Relaxed structures from a DFT study of interstitial H at the coincidence interface of B20 CoSi(001) with bcc Ta(110)

They can include metastable forms and reference structures, such as a clean host or a free molecule. Learned potentials proposed many of the starting structures, and made any amorphous part.

A slab (Co72HSi72Ta60, net moment 0.6 μB), relaxed in r2SCAN with the first 39 atoms held:
205
Lattice="8.7644 0 0 -4.3822 13.1466 0 0 0 33.8" pbc="T T F"
Ta 6.814 1.23 13.277
Ta -1.591 9.248 13.339
Ta 3.39 11.872 13.288
Ta 4.036 1.223 13.378
Ta 3.067 3.836 13.383
Ta 2.211 6.533 13.435
Ta 4.35 9.303 13.417
Ta 0.177 3.867 13.487
Ta -0.606 6.578 13.462
Ta 0.454 11.748 13.495
Ta -2.513 11.923 13.483
Ta 1.081 1.313 13.595
Ta 1.364 9.167 13.582
Ta 6.048 3.891 13.677
Ta 5.11 6.6 13.748
Si 2.817 10.682 15.446
Co 3.883 13.135 15.395
Si 2.891 2.192 15.513
Si 7.485 2.252 15.464
Co -0.564 8.584 15.537
Si -1.36 10.786 15.483
Co -0.665 13.049 15.486
Co -0.596 4.449 15.643
Co 3.928 4.419 15.566
Co 3.657 8.494 15.574
Si -1.608 6.481 15.715
Si 2.978 6.429 15.796
Si -2.849 8.643 15.81
Si 1.626 13.064 15.751
Co 5.139 2.089 16.113
Si 1.641 4.307 16.11
Co 5.041 10.828 16.141
Si -2.804 13.02 16.169
Si 1.542 8.58 16.307
Co 0.722 10.879 16.324
Co 0.769 2.182 16.38
Si 5.997 4.259 16.387
Co 0.708 6.452 16.391
Co 5.092 6.525 16.558
Ta -0.846 2.618 6.53
Ta 2.089 2.629 6.533
Ta 5 2.623 6.531
Ta 1.207 5.245 6.548
Ta 0.322 7.849 6.54
Ta -2.589 7.856 6.545
Ta 3.244 7.857 6.549
Ta -3.473 10.479 6.512
Ta -0.552 10.477 6.516
Ta 2.38 10.5 6.518
Ta -4.352 13.118 6.504
Ta -1.419 13.131 6.51
Ta 1.497 13.141 6.5
Ta -1.716 5.246 6.554
Ta 4.13 5.24 6.558
Ta 1.063 1.302 8.744
Ta 6.898 1.306 8.749
Ta -2.45 11.814 8.743
Ta 0.468 11.801 8.738
Ta 3.978 1.299 8.764
Ta 0.182 3.928 8.794
Ta 3.11 3.935 8.812
Ta 6.023 3.94 8.811
Ta -0.698 6.549 8.825
Ta 5.152 6.55 8.819
Ta 2.227 6.555 8.811
Ta -1.571 9.176 8.78
Ta 1.354 9.172 8.77
Ta 4.276 9.166 8.78
Ta 3.396 11.804 8.752
Ta 1.461 13.112 11.041
Ta 0.066 0.011 11.067
Ta -0.854 2.618 11.086
Ta 2.064 2.586 11.112
Ta 5.007 2.639 11.148
Ta 1.203 5.245 11.127
Ta 3.254 7.87 11.148
Ta -3.452 10.501 11.089
Ta -0.535 10.509 11.072
Ta 2.36 10.469 11.108
Ta -1.434 13.107 11.076
Ta -1.719 5.216 11.205
Ta 4.151 5.276 11.194
Ta 6.152 7.824 11.152
Ta 0.335 7.882 11.151
Co 7.272 1.153 17.547
Co 2.925 1.187 17.607
Co -1.519 9.893 17.591
Co 2.903 9.937 17.632
Si 3.777 12.169 17.577
Si -0.595 3.413 17.743
Si 3.826 3.376 17.693
Si -0.619 7.779 17.744
Si -0.611 12.158 17.661
Co 2.901 5.479 17.78
Co -1.491 5.571 17.795
Si 3.767 7.794 17.814
Si 5.158 1.189 18.397
Si 5.132 9.979 18.428
Si 0.765 1.192 18.459
Si 0.743 9.974 18.483
Co -2.761 12.103 18.496
Co 1.662 12.099 18.534
Co 1.666 3.324 18.594
Co 6.014 3.324 18.582
Si 0.758 5.583 18.553
Si 5.144 5.581 18.622
Co 1.617 7.734 18.612
Co 6.026 7.737 18.662
Co -0.545 13.03 19.794
Co 3.818 13.032 19.776
Si 2.972 2.007 19.886
Si 7.34 2.008 19.87
Co 3.827 4.237 19.881
Co -0.544 4.252 19.885
Si 2.943 6.41 19.946
Co -0.571 8.679 19.861
Co 3.835 8.68 19.88
Si -1.445 10.803 19.858
Si 2.957 10.806 19.878
Si -1.421 6.422 19.965
Co 0.713 2.057 20.742
Si 1.595 4.203 20.737
Si 5.978 4.198 20.74
Si 1.572 8.613 20.73
Co 0.702 10.851 20.739
Co 5.095 10.86 20.745
Si -2.792 12.981 20.669
Si 1.586 12.987 20.678
Co 5.102 2.062 20.751
Co 0.715 6.461 20.8
Co 5.083 6.466 20.808
Si -2.805 8.623 20.75
Co 2.906 1.145 22.029
Co 7.29 1.149 22.026
Co -1.479 9.941 22.04
Co 2.898 9.937 22.03
Si -0.597 3.381 22.1
Si 3.783 3.383 22.107
Co -1.481 5.534 22.069
Co 2.908 5.532 22.07
Si -0.61 7.792 22.111
Si 3.766 7.789 22.114
Si -0.607 12.166 22.072
Si 3.775 12.17 22.072
Si 0.769 1.201 22.892
Si 5.151 1.199 22.893
Si 0.769 5.587 22.922
Si 5.149 5.587 22.933
Si 0.757 9.981 22.9
Si 5.14 9.986 22.898
Co -2.748 12.118 22.947
Co 1.631 12.117 22.944
Co 1.637 3.344 22.97
Co 6.019 3.339 22.965
Co 1.628 7.741 22.974
Co 6.011 7.738 22.983
Co -0.538 4.272 24.241
Co -0.55 8.666 24.249
Co 3.833 8.67 24.24
Co -0.546 13.041 24.228
Co 3.837 13.041 24.228
Si 2.95 2.03 24.305
Si 7.335 2.026 24.299
Co 3.849 4.272 24.258
Si -1.428 6.422 24.314
Si 2.949 6.414 24.316
Si -1.443 10.803 24.307
Si 2.942 10.809 24.295
Co 0.702 2.058 25.128
Co 5.086 2.057 25.133
Si 1.588 4.212 25.132
Si 5.986 4.2 25.11
Co 0.707 6.439 25.139
Si -2.811 8.597 25.126
Si 1.572 8.603 25.123
Co 0.69 10.828 25.131
Co 5.078 10.828 25.128
Si -2.803 12.978 25.113
Si 1.58 12.975 25.113
Co 5.087 6.45 25.175
Co 2.939 1.123 26.406
Co 7.32 1.127 26.403
Co -1.435 5.511 26.399
Co 2.953 5.516 26.427
Co -1.466 9.872 26.417
Co 2.93 9.911 26.401
Si 3.785 7.788 26.599
Si 3.807 3.345 26.679
Si -0.566 3.363 26.672
Si -0.571 7.741 26.682
Si -0.572 12.125 26.677
Si 3.813 12.137 26.672
Co 6.003 3.302 27.25
Co -2.763 12.074 27.244
Co 1.615 12.071 27.246
Si 0.795 1.13 27.29
Si 5.179 1.128 27.291
Co 1.618 3.3 27.256
Si 0.804 5.511 27.299
Si 5.177 5.475 27.29
Co 1.618 7.691 27.251
Co 5.983 7.694 27.333
Si 0.791 9.899 27.296
Si 5.155 9.921 27.303
H 5.318 6.66 28.456

A slab (Co72HSi72Ta60, net moment 0.5 μB), relaxed in r2SCAN with the first 39 atoms held:
205
Lattice="8.7644 0 0 -4.3822 13.1466 0 0 0 33.8" pbc="T T F"
Ta 6.814 1.23 13.277
Ta -1.591 9.248 13.339
Ta 3.39 11.872 13.288
Ta 4.036 1.223 13.378
Ta 3.067 3.836 13.383
Ta 2.211 6.533 13.435
Ta 4.35 9.303 13.417
Ta 0.177 3.867 13.487
Ta -0.606 6.578 13.462
Ta 0.454 11.748 13.495
Ta -2.513 11.923 13.483
Ta 1.081 1.313 13.595
Ta 1.364 9.167 13.582
Ta 6.048 3.891 13.677
Ta 5.11 6.6 13.748
Si 2.817 10.682 15.446
Co 3.883 13.135 15.395
Si 2.891 2.192 15.513
Si 7.485 2.252 15.464
Co -0.564 8.584 15.537
Si -1.36 10.786 15.483
Co -0.665 13.049 15.486
Co -0.596 4.449 15.643
Co 3.928 4.419 15.566
Co 3.657 8.494 15.574
Si -1.608 6.481 15.715
Si 2.978 6.429 15.796
Si -2.849 8.643 15.81
Si 1.626 13.064 15.751
Co 5.139 2.089 16.113
Si 1.641 4.307 16.11
Co 5.041 10.828 16.141
Si -2.804 13.02 16.169
Si 1.542 8.58 16.307
Co 0.722 10.879 16.324
Co 0.769 2.182 16.38
Si 5.997 4.259 16.387
Co 0.708 6.452 16.391
Co 5.092 6.525 16.558
Ta -0.846 2.618 6.53
Ta 2.088 2.629 6.533
Ta 5 2.623 6.531
Ta 1.207 5.245 6.548
Ta 0.322 7.849 6.54
Ta -2.589 7.856 6.545
Ta 3.244 7.857 6.549
Ta -3.473 10.48 6.513
Ta -0.552 10.478 6.516
Ta 2.38 10.5 6.518
Ta -4.352 13.118 6.504
Ta -1.419 13.131 6.51
Ta 1.496 13.141 6.5
Ta -1.716 5.246 6.554
Ta 4.13 5.24 6.558
Ta 1.063 1.302 8.744
Ta 6.898 1.306 8.749
Ta -2.45 11.814 8.743
Ta 0.468 11.802 8.738
Ta 3.978 1.299 8.765
Ta 0.182 3.928 8.794
Ta 3.11 3.935 8.812
Ta 6.023 3.94 8.811
Ta -0.698 6.549 8.825
Ta 2.227 6.555 8.811
Ta 5.152 6.55 8.82
Ta -1.571 9.176 8.78
Ta 1.354 9.173 8.77
Ta 4.276 9.166 8.78
Ta 3.396 11.804 8.752
Ta 1.461 13.112 11.041
Ta 0.066 0.011 11.067
Ta -0.854 2.618 11.086
Ta 2.064 2.586 11.112
Ta 5.007 2.639 11.148
Ta 1.203 5.245 11.127
Ta 3.254 7.87 11.148
Ta -3.452 10.501 11.089
Ta -0.535 10.509 11.072
Ta 2.36 10.469 11.108
Ta -1.434 13.107 11.076
Ta -1.72 5.216 11.205
Ta 4.151 5.276 11.195
Ta 6.152 7.824 11.152
Ta 0.334 7.882 11.151
Co 7.272 1.153 17.547
Co 2.925 1.187 17.607
Co -1.519 9.894 17.591
Co 2.903 9.937 17.632
Si 3.777 12.169 17.578
Si -0.595 3.413 17.743
Si 3.826 3.376 17.693
Si -0.619 7.78 17.744
Si -0.611 12.158 17.661
Co 2.9 5.479 17.78
Co -1.491 5.571 17.795
Si 3.768 7.794 17.814
Si 5.158 1.189 18.397
Si 5.133 9.98 18.428
Si 0.764 1.192 18.46
Si 0.743 9.974 18.483
Co -2.761 12.103 18.497
Co 1.662 12.099 18.534
Co 1.665 3.323 18.595
Co 6.014 3.324 18.582
Si 0.757 5.583 18.553
Si 5.144 5.58 18.622
Co 1.617 7.734 18.611
Co 6.026 7.737 18.662
Co -0.544 13.029 19.794
Co 3.817 13.031 19.776
Si 2.971 2.006 19.887
Si 7.339 2.007 19.871
Co 3.827 4.236 19.881
Co -0.544 4.251 19.884
Si 2.943 6.41 19.945
Co -0.569 8.679 19.861
Co 3.835 8.68 19.879
Si -1.445 10.803 19.858
Si 2.958 10.806 19.879
Si -1.42 6.422 19.965
Co 0.71 2.057 20.745
Si 1.593 4.202 20.737
Si 5.977 4.196 20.741
Si 1.574 8.613 20.73
Co 0.704 10.851 20.741
Co 5.094 10.86 20.747
Si -2.794 12.981 20.67
Si 1.586 12.986 20.68
Co 5.102 2.062 20.753
Co 0.716 6.462 20.8
Co 5.083 6.467 20.807
Si -2.805 8.624 20.75
Co 2.902 1.144 22.027
Co 7.287 1.147 22.029
Co -1.478 9.941 22.041
Co 2.899 9.935 22.035
Si -0.602 3.381 22.102
Si 3.781 3.382 22.104
Co -1.482 5.533 22.066
Co 2.902 5.533 22.067
Si -0.608 7.792 22.112
Si 3.771 7.79 22.117
Si -0.606 12.166 22.072
Si 3.776 12.17 22.076
Si 0.767 1.201 22.898
Si 5.149 1.201 22.897
Si 0.767 5.59 22.925
Si 5.151 5.587 22.928
Si 0.761 9.981 22.902
Si 5.142 9.984 22.903
Co -2.748 12.116 22.947
Co 1.634 12.117 22.949
Co 1.633 3.343 22.97
Co 6.018 3.34 22.972
Co 1.632 7.743 22.974
Co 6.017 7.742 22.98
Co -0.543 4.273 24.237
Co 3.842 4.274 24.242
Co -0.548 8.668 24.246
Co 3.835 8.669 24.246
Co -0.548 13.041 24.226
Co 3.836 13.041 24.234
Si 2.948 2.033 24.304
Si 7.33 2.026 24.307
Si -1.436 6.415 24.323
Si 2.946 6.417 24.314
Si -1.44 10.805 24.306
Si 2.942 10.805 24.307
Co 0.702 2.064 25.131
Co 5.074 2.059 25.133
Si 1.586 4.203 25.134
Si 5.96 4.207 25.137
Co 0.695 6.437 25.142
Co 5.083 6.441 25.141
Si -2.806 8.6 25.131
Si 1.574 8.593 25.132
Co 0.696 10.827 25.131
Co 5.077 10.831 25.135
Si -2.803 12.978 25.111
Si 1.575 12.981 25.117
Co 2.94 1.121 26.397
Co 7.319 1.127 26.411
Co -1.435 5.499 26.424
Co 2.944 5.517 26.4
Co -1.447 9.898 26.41
Co 2.932 9.89 26.411
Si -0.573 3.353 26.683
Si 3.786 3.353 26.744
Si -0.578 7.746 26.669
Si 3.804 7.741 26.682
Si -0.575 12.129 26.666
Si 3.805 12.13 26.673
Co 1.612 12.067 27.25
Si 0.799 1.14 27.298
Si 5.178 1.131 27.291
Co 1.599 3.262 27.264
Co 5.992 3.301 27.256
Si 0.819 5.46 27.302
Si 5.174 5.509 27.3
Co 1.606 7.662 27.262
Co 5.996 7.686 27.252
Si 0.792 9.889 27.296
Si 5.174 9.895 27.297
Co -2.773 12.073 27.251
H 1.852 3.546 28.692

A slab (Co72HSi72Ta60, net moment 0.3 μB), relaxed in r2SCAN with the first 39 atoms held:
205
Lattice="8.7644 0 0 -4.3822 13.1466 0 0 0 33.8" pbc="T T F"
Ta 6.814 1.23 13.277
Ta -1.591 9.248 13.339
Ta 3.39 11.872 13.288
Ta 4.036 1.223 13.378
Ta 3.067 3.836 13.383
Ta 2.211 6.533 13.435
Ta 4.35 9.303 13.417
Ta 0.177 3.867 13.487
Ta -0.606 6.578 13.462
Ta 0.454 11.748 13.495
Ta -2.513 11.923 13.483
Ta 1.081 1.313 13.595
Ta 1.364 9.167 13.582
Ta 6.048 3.891 13.677
Ta 5.11 6.6 13.748
Si 2.817 10.682 15.446
Co 3.883 13.135 15.395
Si 2.891 2.192 15.513
Si 7.485 2.252 15.464
Co -0.564 8.584 15.537
Si -1.36 10.786 15.483
Co -0.665 13.049 15.486
Co -0.596 4.449 15.643
Co 3.928 4.419 15.566
Co 3.657 8.494 15.574
Si -1.608 6.481 15.715
Si 2.978 6.429 15.796
Si -2.849 8.643 15.81
Si 1.626 13.064 15.751
Co 5.139 2.089 16.113
Si 1.641 4.307 16.11
Co 5.041 10.828 16.141
Si -2.804 13.02 16.169
Si 1.542 8.58 16.307
Co 0.722 10.879 16.324
Co 0.769 2.182 16.38
Si 5.997 4.259 16.387
Co 0.708 6.452 16.391
Co 5.092 6.525 16.558
Ta -0.846 2.618 6.53
Ta 2.088 2.629 6.533
Ta 5 2.623 6.531
Ta 1.207 5.245 6.548
Ta 0.322 7.849 6.54
Ta -2.589 7.856 6.545
Ta 3.244 7.857 6.549
Ta -3.473 10.48 6.513
Ta -0.552 10.478 6.516
Ta 2.38 10.5 6.518
Ta -4.352 13.118 6.504
Ta -1.419 13.131 6.51
Ta 1.497 13.141 6.5
Ta -1.716 5.246 6.554
Ta 4.13 5.24 6.558
Ta 1.063 1.302 8.744
Ta 6.898 1.306 8.749
Ta -2.45 11.814 8.743
Ta 0.468 11.802 8.738
Ta 3.978 1.299 8.765
Ta 0.182 3.928 8.794
Ta 3.11 3.935 8.812
Ta 6.023 3.94 8.811
Ta -0.698 6.549 8.825
Ta 5.152 6.55 8.82
Ta 2.227 6.555 8.811
Ta -1.571 9.176 8.78
Ta 1.354 9.173 8.77
Ta 4.276 9.166 8.78
Ta 3.396 11.804 8.752
Ta 1.461 13.112 11.041
Ta 0.066 0.011 11.067
Ta -0.854 2.618 11.086
Ta 2.064 2.586 11.112
Ta 5.007 2.639 11.148
Ta 1.203 5.245 11.127
Ta 3.254 7.87 11.148
Ta -3.452 10.501 11.089
Ta -0.535 10.509 11.072
Ta 2.36 10.469 11.108
Ta -1.434 13.107 11.076
Ta -1.719 5.216 11.205
Ta 4.151 5.276 11.195
Ta 6.152 7.824 11.152
Ta 0.334 7.882 11.151
Co 7.272 1.153 17.547
Co 2.925 1.188 17.607
Co -1.519 9.894 17.591
Co 2.903 9.937 17.632
Si 3.777 12.169 17.578
Si -0.595 3.413 17.743
Si 3.826 3.376 17.693
Si -0.619 7.78 17.744
Si -0.61 12.158 17.661
Co 2.9 5.479 17.78
Co -1.491 5.571 17.795
Si 3.768 7.794 17.814
Si 5.158 1.189 18.397
Si 5.133 9.979 18.428
Si 0.764 1.192 18.46
Si 0.743 9.974 18.482
Co -2.762 12.104 18.497
Co 1.662 12.1 18.534
Co 1.665 3.324 18.594
Co 6.013 3.324 18.582
Si 0.757 5.583 18.553
Si 5.144 5.581 18.622
Co 1.617 7.734 18.612
Co 6.027 7.738 18.661
Co -0.545 13.03 19.794
Co 3.818 13.033 19.776
Si 2.971 2.007 19.886
Si 7.339 2.008 19.871
Co 3.826 4.236 19.881
Co -0.545 4.252 19.885
Si 2.942 6.41 19.946
Co -0.569 8.679 19.861
Co 3.835 8.68 19.879
Si -1.444 10.803 19.858
Si 2.959 10.806 19.878
Si -1.421 6.422 19.965
Co 0.711 2.057 20.744
Si 1.592 4.203 20.737
Si 5.977 4.197 20.741
Si -2.805 8.624 20.749
Si 1.574 8.613 20.73
Co 0.704 10.852 20.739
Co 5.095 10.861 20.746
Si -2.793 12.981 20.669
Si 1.587 12.988 20.679
Co 5.101 2.063 20.753
Co 0.715 6.461 20.801
Co 5.083 6.466 20.807
Co 2.904 1.145 22.029
Co 7.289 1.15 22.028
Co -1.476 9.943 22.039
Co 2.901 9.936 22.033
Si -0.6 3.383 22.105
Si 3.779 3.382 22.105
Co -1.481 5.533 22.068
Co 2.901 5.532 22.071
Si -0.608 7.793 22.109
Si 3.77 7.789 22.115
Si -0.606 12.168 22.071
Si 3.776 12.17 22.074
Si 0.766 1.2 22.893
Si 5.151 1.2 22.893
Si 0.763 5.587 22.927
Si 5.147 5.585 22.927
Si 0.762 9.984 22.898
Si 5.144 9.984 22.899
Co -2.748 12.119 22.948
Co 1.635 12.116 22.946
Co 1.63 3.343 22.97
Co 6.017 3.342 22.973
Co 1.63 7.741 22.974
Co 6.016 7.74 22.976
Co 3.84 4.27 24.249
Co -0.542 8.674 24.244
Co 3.843 8.667 24.244
Co -0.546 13.041 24.228
Co 3.835 13.041 24.231
Si 2.946 2.028 24.303
Si 7.329 2.028 24.305
Co -0.552 4.275 24.255
Si -1.44 6.418 24.321
Si 2.946 6.42 24.315
Si -1.435 10.809 24.303
Si 2.947 10.805 24.304
Co 0.696 2.056 25.13
Co 5.081 2.058 25.129
Si 1.573 4.207 25.128
Si 5.97 4.213 25.128
Co 0.687 6.446 25.147
Co 5.087 6.441 25.14
Si -2.803 8.595 25.126
Si 1.593 8.603 25.116
Co 0.703 10.827 25.134
Co 5.081 10.825 25.132
Si -2.805 12.976 25.113
Si 1.58 12.979 25.113
Co 2.936 1.121 26.404
Co 7.317 1.128 26.408
Co 2.933 5.505 26.402
Co -1.452 9.896 26.408
Co 2.949 9.888 26.414
Co -1.438 5.514 26.453
Si -0.525 7.823 26.633
Si 3.803 3.341 26.673
Si -0.571 3.354 26.688
Si 3.834 7.742 26.697
Si -0.569 12.13 26.671
Si 3.81 12.134 26.663
Co 1.628 7.691 27.239
Co -2.767 12.068 27.243
Co 1.619 12.075 27.247
Si 0.795 1.127 27.294
Si 5.175 1.132 27.292
Co 1.616 3.295 27.253
Co 5.988 3.309 27.256
Si 0.826 5.51 27.306
Si 5.112 5.486 27.271
Co 6.048 7.649 27.269
Si 0.813 9.909 27.307
Si 5.175 9.892 27.294
H -1.621 6.564 27.783
